Relaxed structures: Pmmn Cu3Al(001) on P4/mmm FeNi(101)

1 cell of Cu3Al(001) on 2 of FeNi(101), with [100] along [10-1]; the film is strained by +3.7% and −2.0% in the plane and +0.0% along its normal. The learned potential PET-MAD placed the film on the substrate, for up to three pairs of terminations. DFT then relaxed up to 6 Å on each side of the interface, with the rest of the substrate held and the rest of the film rigid, and the same atoms of each slab alone.

The interface (6 Al, 18 Cu, 12 Fe and 12 Ni atoms), relaxed in r2SCAN+rVV10:
48
Lattice="0 4.3291 0 -4.9959 0 0 0 0 38.4" pbc="T T F"
Fe -3.747 0.731 7.361
Fe -1.249 0.731 7.361
Ni -2.498 2.895 7.361
Ni 0 2.895 7.361
Ni -2.498 0.007 9.401
Ni 0 0.007 9.401
Fe -3.747 2.172 9.401
Fe -1.249 2.172 9.401
Ni -2.498 1.449 11.441
Ni 0 1.449 11.441
Fe -3.747 3.613 11.441
Fe -1.249 3.613 11.441
Fe -3.747 0.708 13.481
Fe -1.249 0.708 13.484
Ni -4.995 2.886 13.474
Ni -2.499 2.886 13.474
Fe -3.747 2.224 15.482
Fe -1.249 2.219 15.476
Ni -2.499 0.029 15.561
Ni 0 0.029 15.561
Ni -4.993 1.609 17.456
Ni -2.501 1.609 17.456
Fe -3.747 3.804 17.733
Fe -1.249 3.803 17.691
Cu -3.747 1.764 19.517
Al -1.249 1.76 19.5
Cu -4.994 3.949 20.072
Cu -2.5 3.949 20.072
Cu -4.992 1.854 21.656
Cu -2.502 1.854 21.656
Al -3.747 4.03 22.348
Cu -1.249 4.028 22.322
Cu -3.747 1.88 23.848
Al -1.249 1.874 23.835
Cu -2.496 4.046 24.604
Cu -0.003 4.042 24.603
Cu -4.993 1.882 26.026
Cu -2.5 1.878 26.026
Al -3.748 4.045 26.78
Cu -1.25 4.043 26.779
Al -1.249 1.877 28.249
Cu -3.746 1.877 28.271
Cu -2.496 4.04 28.964
Cu -0.001 4.041 28.965
Cu -4.995 1.877 30.509
Cu -2.491 1.876 30.51
Cu -1.247 4.04 31.106
Al -3.745 4.042 31.156

The strained slab of Pmmn Cu3Al(001) alone (6 Al and 18 Cu atoms), relaxed in r2SCAN+rVV10:
24
Lattice="0 4.3291 0 -4.9959 0 0 0 0 25.6" pbc="T T F"
Cu -3.743 1.884 7.009
Al -1.246 1.886 6.959
Cu -4.987 4.049 7.604
Cu -2.496 4.05 7.605
Cu -4.992 1.885 9.151
Cu -2.496 1.886 9.15
Cu -1.246 4.051 9.842
Al -3.744 4.051 9.863
Cu -3.745 1.888 11.334
Al -1.247 1.889 11.333
Cu -2.493 4.055 12.089
Cu 0 4.051 12.088
Cu -4.99 1.891 13.511
Cu -2.497 1.887 13.511
Al -3.745 4.054 14.265
Cu -1.247 4.052 14.264
Al -1.246 1.886 15.734
Cu -3.744 1.887 15.756
Cu -2.493 4.05 16.449
Cu -4.994 4.05 16.45
Cu -4.992 1.886 17.994
Cu -2.488 1.885 17.995
Cu -1.244 4.05 18.591
Al -3.743 4.052 18.641

The interface (6 Al, 18 Cu, 12 Fe and 12 Ni atoms), relaxed in r2SCAN+rVV10:
48
Lattice="0 4.3291 0 -4.9959 0 0 0 0 38.4" pbc="T T F"
Fe -3.747 0.731 7.394
Fe -1.249 0.731 7.394
Ni -2.498 2.895 7.394
Ni 0 2.895 7.394
Ni -2.498 0.007 9.434
Ni 0 0.007 9.434
Fe -3.747 2.172 9.434
Fe -1.249 2.172 9.434
Ni -2.498 1.449 11.474
Ni 0 1.449 11.474
Fe -3.747 3.613 11.474
Fe -1.249 3.613 11.474
Fe -3.747 0.743 13.518
Fe -1.249 0.743 13.518
Ni -2.498 2.902 13.511
Ni 0 2.903 13.51
Ni -2.498 0.006 15.54
Ni 0 0.005 15.541
Fe -3.748 2.166 15.558
Fe -1.248 2.166 15.558
Ni -2.498 1.442 17.576
Ni 0 1.434 17.585
Fe -3.738 3.64 17.581
Fe -1.258 3.64 17.581
Cu -3.738 2.145 19.57
Cu -1.255 2.144 19.57
Al -4.995 0.017 19.919
Cu -2.497 0.005 19.905
Cu -4.994 2.385 21.659
Al -2.496 2.394 21.66
Cu -3.746 0.239 22.247
Cu -1.247 0.239 22.247
Cu -3.752 2.419 23.791
Cu -1.242 2.42 23.79
Al -4.995 0.257 24.531
Cu -2.497 0.258 24.517
Cu -4.995 2.421 25.969
Al -2.496 2.42 25.957
Cu -3.742 0.255 26.718
Cu -1.25 0.255 26.718
Cu -3.735 2.419 28.189
Cu -1.253 2.419 28.188
Al -4.994 0.255 28.896
Cu -2.495 0.253 28.881
Cu -4.99 2.416 30.44
Al -2.492 2.417 30.537
Cu -3.747 0.251 31.033
Cu -1.237 0.251 31.035

The strained slab of Pmmn Cu3Al(001) alone (6 Al and 18 Cu atoms), relaxed in r2SCAN+rVV10:
24
Lattice="0 4.3291 0 -4.9959 0 0 0 0 25.6" pbc="T T F"
Cu -3.732 2.398 6.982
Cu -1.259 2.398 6.982
Al -4.993 0.234 7.507
Cu -2.495 0.234 7.585
Cu -4.995 2.4 9.134
Al -2.497 2.4 9.114
Cu -3.747 0.235 9.841
Cu -1.246 0.235 9.841
Cu -3.749 2.401 11.311
Cu -1.244 2.401 11.31
Cu -2.498 0.237 12.073
Al 0 0.236 12.087
Cu -4.995 2.401 13.524
Al -2.496 2.4 13.513
Cu -3.742 0.235 14.274
Cu -1.25 0.235 14.274
Cu -3.735 2.399 15.745
Cu -1.253 2.398 15.744
Cu -2.495 0.233 16.436
Al -4.995 0.235 16.452
Cu -4.99 2.396 17.996
Al -2.492 2.396 18.093
Cu -3.747 0.23 18.589
Cu -1.238 0.23 18.59
